Relaxed structures: P-4m2 CdZnTe2(001) [zincblende (100)] on Ia-3 Mg3P2(100)

8 cells of CdZnTe2(001) on 1 of Mg3P2(100), with [110] along [001]; the film is strained by −4.5% and −4.5% in the plane and +5.2% along its normal. The learned potential PET-MAD placed the film on the substrate, for up to three pairs of terminations. DFT then relaxed up to 6 Å on each side of the interface, with the rest of the substrate held and the rest of the film rigid, and the same atoms of each slab alone.

The interface (32 Cd, 96 Mg, 64 P, 64 Te and 32 Zn atoms), relaxed in r2SCAN+rVV10:
288
Lattice="11.9685 0 0 0 11.9685 0 0 0 64.8" pbc="T T F"
Mg 1.485 1.611 6.594
Mg 4.47 10.342 6.59
P 2.983 11.966 7.468
P 0.35 3.331 7.609
P 5.632 8.647 7.62
P 8.976 5.99 7.976
Mg 10.392 4.217 8.863
Mg 7.565 7.767 8.859
Mg 4.261 1.356 9.22
Mg 1.698 4.597 9.208
Mg 4.291 7.371 9.215
Mg 1.712 10.609 9.22
Mg 0.852 1.823 9.654
Mg 7.656 4.766 9.681
Mg 10.297 7.209 9.683
Mg 5.124 10.152 9.662
P 2.979 2.977 10.646
P 3 8.988 10.645
P 5.912 0.278 10.66
P 9.076 2.985 10.665
P 0.076 5.738 10.691
P 5.911 6.229 10.695
P 8.88 8.987 10.666
P 0.073 11.697 10.662
Mg 10.562 1.402 11.933
Mg 4.61 4.517 11.94
Mg 1.372 7.45 11.941
Mg 7.386 10.569 11.931
Mg 7.442 1.782 12.133
Mg 10.511 10.192 12.135
Mg 10.22 4.593 12.21
Mg 7.734 7.379 12.211
Mg 4.261 1.326 12.281
Mg 1.722 10.645 12.281
Mg 1.426 4.266 12.364
Mg 4.558 7.702 12.364
P 8.976 0 13.383
P 2.992 5.984 13.383
P 5.702 2.992 13.665
P 11.686 2.992 13.665
P 0.283 8.976 13.665
P 6.267 8.976 13.665
P 2.992 0 13.948
P 8.976 5.984 13.948
Mg 1.438 1.75 15.026
Mg 7.422 4.234 15.026
Mg 10.531 7.735 15.026
Mg 4.546 10.218 15.026
Mg 10.218 1.361 15.103
Mg 4.234 4.624 15.103
Mg 1.75 7.345 15.103
Mg 7.735 10.608 15.103
Mg 4.624 1.438 15.415
Mg 10.608 4.546 15.415
Mg 7.345 7.422 15.415
Mg 1.361 10.531 15.415
P 0 0.283 16.657
P 2.992 2.992 16.657
P 8.976 2.992 16.657
P 5.984 5.702 16.657
P 0 6.267 16.657
P 2.992 8.976 16.657
P 8.976 8.976 16.657
P 5.984 11.686 16.657
Mg 7.345 1.438 17.899
Mg 1.361 4.546 17.899
Mg 4.624 7.422 17.899
Mg 10.608 10.531 17.899
Mg 1.75 1.361 18.212
Mg 7.735 4.624 18.212
Mg 10.218 7.345 18.212
Mg 4.234 10.608 18.212
Mg 10.531 1.75 18.289
Mg 4.546 4.234 18.289
Mg 1.438 7.735 18.289
Mg 7.422 10.218 18.289
P 8.976 0 19.367
P 2.992 5.984 19.367
P 0.283 2.992 19.649
P 6.267 2.992 19.649
P 5.702 8.976 19.649
P 11.686 8.976 19.649
P 2.992 0 19.932
P 8.976 5.984 19.932
Mg 4.546 1.75 21.01
Mg 10.531 4.234 21.01
Mg 7.422 7.735 21.01
Mg 1.438 10.218 21.01
Mg 7.735 1.361 21.087
Mg 1.75 4.624 21.087
Mg 4.234 7.345 21.087
Mg 10.218 10.608 21.087
Mg 1.361 1.438 21.4
Mg 7.345 4.546 21.4
Mg 10.608 7.422 21.4
Mg 4.624 10.531 21.4
P 5.984 0.283 22.642
P 2.992 2.992 22.642
P 8.976 2.992 22.642
P 0 5.702 22.642
P 5.984 6.267 22.642
P 2.992 8.976 22.642
P 8.976 8.976 22.642
P 0 11.686 22.642
Mg 10.608 1.438 23.883
Mg 4.624 4.546 23.883
Mg 1.361 7.422 23.883
Mg 7.345 10.531 23.883
Mg 4.234 1.361 24.196
Mg 10.218 4.624 24.196
Mg 7.735 7.345 24.196
Mg 1.75 10.608 24.196
Mg 7.422 1.75 24.273
Mg 1.438 4.234 24.273
Mg 4.546 7.735 24.273
Mg 10.531 10.218 24.273
P 8.976 0 25.351
P 2.992 5.984 25.351
P 5.702 2.992 25.634
P 11.686 2.992 25.634
P 0.283 8.976 25.634
P 6.267 8.976 25.634
P 2.992 0 25.916
P 8.976 5.984 25.916
Mg 10.24 1.344 27.033
Mg 7.426 4.242 26.955
Mg 10.516 7.731 26.973
Mg 7.722 10.629 27.036
Mg 1.447 1.756 27.092
Mg 4.216 4.595 27.082
Mg 1.768 7.372 27.073
Mg 4.545 10.215 27.101
Mg 10.629 4.561 27.338
Mg 4.594 1.418 27.401
Mg 7.313 7.408 27.352
Mg 1.399 10.549 27.445
P 11.929 0.324 28.601
P 3.023 2.992 28.614
P 3.001 8.929 28.621
P 6.027 11.691 28.586
P 9.043 3.055 28.666
P 6.007 5.708 28.654
P 11.901 6.279 28.652
P 8.925 8.872 28.723
Mg 1.605 4.722 29.559
Mg 4.364 7.212 29.698
Mg 10.65 10.544 29.747
Mg 7.318 1.46 29.775
Mg 10.476 1.578 30.113
Mg 7.575 4.468 30.102
Mg 7.431 10.367 30.056
Mg 10.426 7.516 30.23
Mg 1.51 7.832 30.317
Mg 4.411 4.084 30.407
P 2.915 5.943 31.33
P 8.92 11.936 31.281
P 11.747 9.118 31.543
P 6.295 2.996 31.601
Mg 7.532 1.239 32.882
Mg 10.179 10.534 32.868
Zn 2.006 5.065 33.258
Zn 1.114 9.867 33.298
Zn 7.142 4.155 33.423
Te 3.105 2.905 34.158
Te 11.796 6.121 34.174
Te 5.867 6.184 34.218
Te 3.205 8.735 34.18
Te 0.043 0.036 34.367
Te 9.162 2.883 34.46
Te 5.651 0.155 34.62
Te 9.055 8.709 34.636
Zn 7.175 10.24 35.202
Cd 4.44 4.508 36.008
Cd 1.509 7.408 36.022
Cd 1.607 1.713 36.113
Cd 10.701 4.601 36.164
Cd 7.471 1.608 36.319
Cd 4.01 10.26 36.282
Cd 10.634 10.479 36.281
Cd 7.259 7.083 36.365
Te 5.973 9.029 37.943
Te 2.912 0.083 38.024
Te 0.023 2.989 38.014
Te 5.906 3.102 38.014
Te 9.057 5.911 38.041
Te 3.003 5.982 37.955
Te 0.109 8.894 38.011
Te 8.999 11.959 38.007
Zn 4.499 1.502 39.545
Zn 10.484 1.502 39.545
Zn 1.507 4.495 39.545
Zn 7.491 4.495 39.545
Zn 4.499 7.487 39.545
Zn 10.484 7.487 39.545
Zn 1.507 10.479 39.545
Zn 7.491 10.479 39.545
Te 0.011 0.006 41.085
Te 5.995 0.006 41.085
Te 3.003 2.998 41.085
Te 8.987 2.998 41.085
Te 0.011 5.991 41.085
Te 5.995 5.991 41.085
Te 3.003 8.983 41.085
Te 8.987 8.983 41.085
Cd 1.507 1.502 42.903
Cd 7.491 1.502 42.903
Cd 4.499 4.495 42.903
Cd 10.484 4.495 42.903
Cd 1.507 7.487 42.903
Cd 7.491 7.487 42.903
Cd 4.499 10.479 42.903
Cd 10.484 10.479 42.903
Te 3.003 0.006 44.721
Te 8.987 0.006 44.721
Te 0.011 2.998 44.721
Te 5.995 2.998 44.721
Te 3.003 5.991 44.721
Te 8.987 5.991 44.721
Te 0.011 8.983 44.721
Te 5.995 8.983 44.721
Zn 4.499 1.502 46.261
Zn 10.484 1.502 46.261
Zn 1.507 4.495 46.261
Zn 7.491 4.495 46.261
Zn 4.499 7.487 46.261
Zn 10.484 7.487 46.261
Zn 1.507 10.479 46.261
Zn 7.491 10.479 46.261
Te 0.011 0.006 47.801
Te 5.995 0.006 47.801
Te 3.003 2.998 47.801
Te 8.987 2.998 47.801
Te 0.011 5.991 47.801
Te 5.995 5.991 47.801
Te 3.003 8.983 47.801
Te 8.987 8.983 47.801
Cd 1.507 1.502 49.619
Cd 7.491 1.502 49.619
Cd 4.499 4.495 49.619
Cd 10.484 4.495 49.619
Cd 1.507 7.487 49.619
Cd 7.491 7.487 49.619
Cd 4.499 10.479 49.619
Cd 10.484 10.479 49.619
Te 3.003 0.006 51.437
Te 8.987 0.006 51.437
Te 0.011 2.998 51.437
Te 5.995 2.998 51.437
Te 3.003 5.991 51.437
Te 8.987 5.991 51.437
Te 0.011 8.983 51.437
Te 5.995 8.983 51.437
Zn 4.499 1.502 52.977
Zn 10.484 1.502 52.977
Zn 1.507 4.495 52.977
Zn 7.491 4.495 52.977
Zn 4.499 7.487 52.977
Zn 10.484 7.487 52.977
Zn 1.507 10.479 52.977
Zn 7.491 10.479 52.977
Te 0.006 0.015 54.505
Te 5.991 0.015 54.505
Te 3.011 2.992 54.505
Te 8.996 2.992 54.505
Te 0.006 5.999 54.505
Te 5.991 5.999 54.505
Te 3.011 8.976 54.505
Te 8.996 8.976 54.505
Cd 1.512 1.503 56.34
Cd 7.496 1.503 56.34
Cd 4.508 4.49 56.338
Cd 10.492 4.49 56.338
Cd 1.512 7.487 56.34
Cd 7.496 7.487 56.34
Cd 4.508 10.475 56.338
Cd 10.492 10.475 56.338
Zn 4.497 1.496 58.218
Zn 10.481 1.496 58.218
Te 0.232 3.216 58.206
Te 6.216 3.216 58.206
Te 2.78 5.76 58.196
Te 8.764 5.76 58.196
Zn 4.497 7.48 58.218
Zn 10.481 7.48 58.218
Te 0.232 9.2 58.206
Te 6.216 9.2 58.206
Te 2.78 11.744 58.196
Te 8.764 11.744 58.196

The strained slab of P-4m2 CdZnTe2(001) [zincblende (100)] alone (32 Cd, 64 Te and 32 Zn atoms), relaxed in r2SCAN+rVV10:
128
Lattice="11.9685 0 0 0 11.9685 0 0 0 38.4" pbc="T T F"
Zn 1.494 4.487 7.227
Zn 7.478 4.488 7.227
Zn 1.493 10.471 7.227
Zn 7.477 10.473 7.227
Te 5.758 0.224 7.267
Te 11.742 0.223 7.267
Te 3.214 2.767 7.264
Te 9.198 2.768 7.264
Te 5.759 6.208 7.267
Te 11.743 6.207 7.267
Te 3.213 8.752 7.264
Te 9.197 8.753 7.264
Cd 1.497 1.493 9.124
Cd 7.481 1.494 9.125
Cd 4.488 4.484 9.123
Cd 10.473 4.484 9.124
Cd 1.497 7.477 9.125
Cd 7.481 7.478 9.125
Cd 4.488 10.469 9.124
Cd 10.472 10.469 9.124
Te 0.006 2.995 10.945
Te 5.99 2.995 10.945
Te 2.983 5.971 10.945
Te 8.967 5.972 10.945
Te 0.006 8.979 10.945
Te 5.99 8.98 10.945
Te 2.983 11.956 10.945
Te 8.967 11.956 10.945
Zn 4.486 1.491 12.485
Zn 10.47 1.491 12.485
Zn 1.494 4.484 12.485
Zn 7.478 4.484 12.485
Zn 4.486 7.476 12.485
Zn 10.47 7.476 12.485
Zn 1.494 10.468 12.485
Zn 7.478 10.468 12.485
Te 2.99 2.987 14.024
Te 8.974 2.987 14.024
Te 5.982 5.98 14.024
Te 11.966 5.98 14.024
Te 2.99 8.972 14.024
Te 8.974 8.972 14.024
Te 5.982 11.964 14.024
Te 11.966 11.964 14.024
Cd 1.494 1.491 15.842
Cd 7.478 1.491 15.842
Cd 4.486 4.484 15.842
Cd 10.47 4.484 15.842
Cd 1.494 7.476 15.842
Cd 7.478 7.476 15.842
Cd 4.486 10.468 15.842
Cd 10.47 10.468 15.842
Te 5.982 2.987 17.66
Te 11.966 2.987 17.66
Te 2.99 5.98 17.66
Te 8.974 5.98 17.66
Te 5.982 8.972 17.66
Te 11.966 8.972 17.66
Te 2.99 11.964 17.66
Te 8.974 11.964 17.66
Zn 4.486 1.491 19.2
Zn 10.47 1.491 19.2
Zn 1.494 4.484 19.2
Zn 7.478 4.484 19.2
Zn 4.486 7.476 19.2
Zn 10.47 7.476 19.2
Zn 1.494 10.468 19.2
Zn 7.478 10.468 19.2
Te 2.99 2.987 20.74
Te 8.974 2.987 20.74
Te 5.982 5.98 20.74
Te 11.966 5.98 20.74
Te 2.99 8.972 20.74
Te 8.974 8.972 20.74
Te 5.982 11.964 20.74
Te 11.966 11.964 20.74
Cd 1.494 1.491 22.558
Cd 7.478 1.491 22.558
Cd 4.486 4.484 22.558
Cd 10.47 4.484 22.558
Cd 1.494 7.476 22.558
Cd 7.478 7.476 22.558
Cd 4.486 10.468 22.558
Cd 10.47 10.468 22.558
Te 5.982 2.987 24.376
Te 11.966 2.987 24.376
Te 2.99 5.98 24.376
Te 8.974 5.98 24.376
Te 5.982 8.972 24.376
Te 11.966 8.972 24.376
Te 2.99 11.964 24.376
Te 8.974 11.964 24.376
Zn 4.486 1.491 25.916
Zn 10.47 1.491 25.916
Zn 1.494 4.484 25.916
Zn 7.478 4.484 25.916
Zn 4.486 7.476 25.916
Zn 10.47 7.476 25.916
Zn 1.494 10.468 25.916
Zn 7.478 10.468 25.916
Te 5.977 0.004 27.444
Te 11.962 0.004 27.444
Te 2.998 2.981 27.444
Te 8.982 2.981 27.444
Te 5.977 5.988 27.444
Te 11.962 5.988 27.444
Te 2.998 8.965 27.444
Te 8.982 8.965 27.444
Cd 1.498 1.492 29.279
Cd 7.482 1.492 29.279
Cd 4.495 4.479 29.277
Cd 10.479 4.479 29.277
Cd 1.498 7.476 29.279
Cd 7.482 7.476 29.279
Cd 4.495 10.464 29.277
Cd 10.479 10.464 29.277
Te 0.218 3.205 31.145
Te 6.203 3.205 31.145
Te 2.766 5.749 31.135
Te 8.751 5.749 31.135
Te 0.218 9.189 31.145
Te 6.203 9.189 31.145
Te 2.766 11.733 31.135
Te 8.751 11.733 31.135
Zn 4.484 1.485 31.157
Zn 10.468 1.485 31.157
Zn 4.484 7.469 31.157
Zn 10.468 7.469 31.157

The interface (32 Cd, 96 Mg, 64 P, 64 Te and 32 Zn atoms), relaxed in r2SCAN+rVV10:
288
Lattice="11.9685 0 0 0 11.9685 0 0 0 64.8" pbc="T T F"
Mg 1.861 1.652 6.822
P 5.599 8.799 7.639
P 0.471 3.214 7.85
P 3.031 0.06 8.127
P 9.016 6.013 8.322
Mg 7.503 7.924 8.845
Mg 10.522 4.228 9.038
Mg 4.977 10.549 9.163
Mg 4.502 7.607 9.381
Mg 4.384 1.594 9.518
Mg 1.698 4.499 9.515
Mg 1.645 10.447 9.452
Mg 1.214 1.517 9.671
Mg 7.689 4.771 9.965
Mg 10.264 7.271 10.009
Mg 8.964 11.964 10.389
P 6.162 0.335 10.753
P 9.136 2.764 10.777
P 8.841 9.238 10.801
P 11.813 11.644 10.785
P 0.042 5.723 10.95
P 3.017 9.046 10.944
P 2.973 2.937 11.047
P 5.932 6.205 10.968
Mg 1.4 7.463 12.143
Mg 4.613 4.533 12.2
Mg 7.146 10.529 12.239
Mg 10.773 1.429 12.261
Mg 10.223 4.532 12.421
Mg 7.703 7.422 12.394
Mg 4.364 1.274 12.521
Mg 7.476 1.851 12.477
Mg 10.488 10.141 12.508
Mg 1.676 10.64 12.491
Mg 1.427 4.291 12.636
Mg 4.544 7.705 12.562
P 8.976 0 13.633
P 2.992 5.984 13.633
P 5.702 2.992 13.916
P 11.686 2.992 13.916
P 0.283 8.976 13.916
P 6.267 8.976 13.916
P 2.992 0 14.198
P 8.976 5.984 14.198
Mg 1.438 1.75 15.276
Mg 7.422 4.234 15.276
Mg 10.531 7.735 15.276
Mg 4.546 10.218 15.276
Mg 10.218 1.361 15.353
Mg 4.234 4.624 15.353
Mg 1.75 7.345 15.353
Mg 7.735 10.608 15.353
Mg 4.624 1.438 15.666
Mg 10.608 4.546 15.666
Mg 7.345 7.422 15.666
Mg 1.361 10.531 15.666
P 0 0.283 16.908
P 2.992 2.992 16.908
P 8.976 2.992 16.908
P 5.984 5.702 16.908
P 0 6.267 16.908
P 2.992 8.976 16.908
P 8.976 8.976 16.908
P 5.984 11.686 16.908
Mg 7.345 1.438 18.149
Mg 1.361 4.546 18.149
Mg 4.624 7.422 18.149
Mg 10.608 10.531 18.149
Mg 1.75 1.361 18.462
Mg 10.531 1.75 18.539
Mg 4.546 4.234 18.539
Mg 7.735 4.624 18.462
Mg 10.218 7.345 18.462
Mg 1.438 7.735 18.539
Mg 7.422 10.218 18.539
Mg 4.234 10.608 18.462
P 8.976 0 19.617
P 2.992 5.984 19.617
P 0.283 2.992 19.9
P 6.267 2.992 19.9
P 5.702 8.976 19.9
P 11.686 8.976 19.9
P 2.992 0 20.182
P 8.976 5.984 20.182
Mg 7.735 1.361 21.337
Mg 4.546 1.75 21.26
Mg 10.531 4.234 21.26
Mg 1.75 4.624 21.337
Mg 4.234 7.345 21.337
Mg 7.422 7.735 21.26
Mg 1.438 10.218 21.26
Mg 10.218 10.608 21.337
Mg 1.361 1.438 21.65
Mg 7.345 4.546 21.65
Mg 10.608 7.422 21.65
Mg 4.624 10.531 21.65
P 5.984 0.283 22.892
P 2.992 2.992 22.892
P 8.976 2.992 22.892
P 0 5.702 22.892
P 5.984 6.267 22.892
P 2.992 8.976 22.892
P 8.976 8.976 22.892
P 0 11.686 22.892
Mg 10.608 1.438 24.134
Mg 4.624 4.546 24.134
Mg 1.361 7.422 24.134
Mg 7.345 10.531 24.134
Mg 4.234 1.361 24.446
Mg 10.218 4.624 24.446
Mg 7.735 7.345 24.446
Mg 1.75 10.608 24.446
Mg 7.422 1.75 24.523
Mg 1.438 4.234 24.523
Mg 4.546 7.735 24.523
Mg 10.531 10.218 24.523
P 8.976 0 25.601
P 2.992 5.984 25.601
P 5.702 2.992 25.884
P 11.686 2.992 25.884
P 0.283 8.976 25.884
P 6.267 8.976 25.884
P 2.992 0 26.167
P 8.976 5.984 26.167
Mg 7.417 4.268 27.231
Mg 10.523 7.698 27.219
Mg 4.531 10.191 27.195
Mg 10.212 1.389 27.339
Mg 1.729 7.367 27.308
Mg 7.741 10.566 27.305
Mg 1.442 1.79 27.359
Mg 4.221 4.574 27.412
Mg 4.625 1.431 27.632
Mg 10.585 4.533 27.617
Mg 7.361 7.433 27.569
Mg 1.304 10.605 27.691
P 5.991 5.825 28.731
P 11.944 0.435 28.912
P 3.062 2.874 28.937
P 8.979 3.052 28.942
P 11.902 6.28 28.871
P 8.969 8.864 28.929
P 3.075 8.985 28.913
P 5.922 11.588 28.973
Mg 1.613 4.67 29.68
Mg 10.596 10.619 29.882
Mg 4.427 7.072 30.069
Mg 7.333 1.403 30.188
Mg 7.239 4.431 30.315
Mg 3.905 10.877 30.28
Mg 7.53 10.233 30.394
Mg 10.442 1.696 30.529
Mg 1.52 7.678 30.508
Mg 10.491 7.557 30.601
Mg 3.96 3.596 31.289
P 2.854 5.852 31.484
P 0.03 9.302 31.465
P 8.937 11.902 31.511
P 6.184 2.828 31.764
Mg 10.45 10.501 32.926
Zn 1.343 9.898 33.311
Zn 7.334 3.87 33.414
Zn 1.617 5.341 33.373
Zn 7.642 11.452 33.449
Te 6.166 6.06 34.014
Te 3.449 8.699 33.986
Te 5.436 0.447 34.142
Te 9.458 2.677 34.149
Te 2.782 3.172 34.08
Te 11.463 6.505 34.104
Te 0.264 0.033 34.332
Te 8.586 9.222 34.376
Cd 4.522 4.62 35.788
Cd 1.529 7.572 35.837
Cd 7.428 1.618 35.871
Cd 10.522 4.568 35.881
Cd 4.524 10.474 35.888
Cd 10.478 10.585 36.115
Cd 1.677 1.711 36.172
Cd 7.316 7.304 36.163
Te 5.959 3.125 37.73
Te 3.006 6.064 37.709
Te 3.074 0.006 37.806
Te 8.91 0.153 37.788
Te 11.955 3.12 37.813
Te 9.057 5.993 37.819
Te 0.062 9.016 37.776
Te 5.975 9.068 37.813
Zn 4.497 1.582 39.322
Zn 10.482 1.582 39.322
Zn 1.505 4.574 39.322
Zn 7.49 4.574 39.322
Zn 4.497 7.567 39.322
Zn 10.482 7.567 39.322
Zn 1.505 10.559 39.322
Zn 7.49 10.559 39.322
Te 0.009 0.086 40.862
Te 5.994 0.086 40.862
Te 3.001 3.078 40.862
Te 8.986 3.078 40.862
Te 0.009 6.071 40.862
Te 5.994 6.071 40.862
Te 3.001 9.063 40.862
Te 8.986 9.063 40.862
Cd 1.505 1.582 42.68
Cd 7.49 1.582 42.68
Cd 4.497 4.574 42.68
Cd 10.482 4.574 42.68
Cd 1.505 7.567 42.68
Cd 7.49 7.567 42.68
Cd 4.497 10.559 42.68
Cd 10.482 10.559 42.68
Te 3.001 0.086 44.498
Te 8.986 0.086 44.498
Te 0.009 3.078 44.498
Te 5.994 3.078 44.498
Te 3.001 6.071 44.498
Te 8.986 6.071 44.498
Te 0.009 9.063 44.498
Te 5.994 9.063 44.498
Zn 4.497 1.582 46.038
Zn 10.482 1.582 46.038
Zn 1.505 4.574 46.038
Zn 7.49 4.574 46.038
Zn 4.497 7.567 46.038
Zn 10.482 7.567 46.038
Zn 1.505 10.559 46.038
Zn 7.49 10.559 46.038
Te 0.009 0.086 47.578
Te 5.994 0.086 47.578
Te 3.001 3.078 47.578
Te 8.986 3.078 47.578
Te 0.009 6.071 47.578
Te 5.994 6.071 47.578
Te 3.001 9.063 47.578
Te 8.986 9.063 47.578
Cd 1.505 1.582 49.396
Cd 7.49 1.582 49.396
Cd 4.497 4.574 49.396
Cd 10.482 4.574 49.396
Cd 1.505 7.567 49.396
Cd 7.49 7.567 49.396
Cd 4.497 10.559 49.396
Cd 10.482 10.559 49.396
Te 3.001 0.086 51.214
Te 8.986 0.086 51.214
Te 0.009 3.078 51.214
Te 5.994 3.078 51.214
Te 3.001 6.071 51.214
Te 8.986 6.071 51.214
Te 0.009 9.063 51.214
Te 5.994 9.063 51.214
Zn 4.497 1.582 52.754
Zn 10.482 1.582 52.754
Zn 1.505 4.574 52.754
Zn 7.49 4.574 52.754
Zn 4.497 7.567 52.754
Zn 10.482 7.567 52.754
Zn 1.505 10.559 52.754
Zn 7.49 10.559 52.754
Te 0.005 0.095 54.282
Te 5.989 0.095 54.282
Te 3.01 3.072 54.282
Te 8.994 3.072 54.282
Te 0.005 6.079 54.282
Te 5.989 6.079 54.282
Te 3.01 9.056 54.282
Te 8.994 9.056 54.282
Cd 1.51 1.583 56.117
Cd 7.494 1.583 56.117
Cd 4.506 4.57 56.114
Cd 10.49 4.57 56.114
Cd 1.51 7.567 56.117
Cd 7.494 7.567 56.117
Cd 4.506 10.555 56.114
Cd 10.49 10.555 56.114
Zn 4.495 1.576 57.995
Zn 10.48 1.576 57.995
Te 0.23 3.296 57.983
Te 6.214 3.296 57.983
Te 2.778 5.84 57.973
Te 8.762 5.84 57.973
Zn 4.495 7.56 57.995
Zn 10.48 7.56 57.995
Te 0.23 9.28 57.983
Te 6.214 9.28 57.983
Te 2.778 11.824 57.973
Te 8.762 11.824 57.973
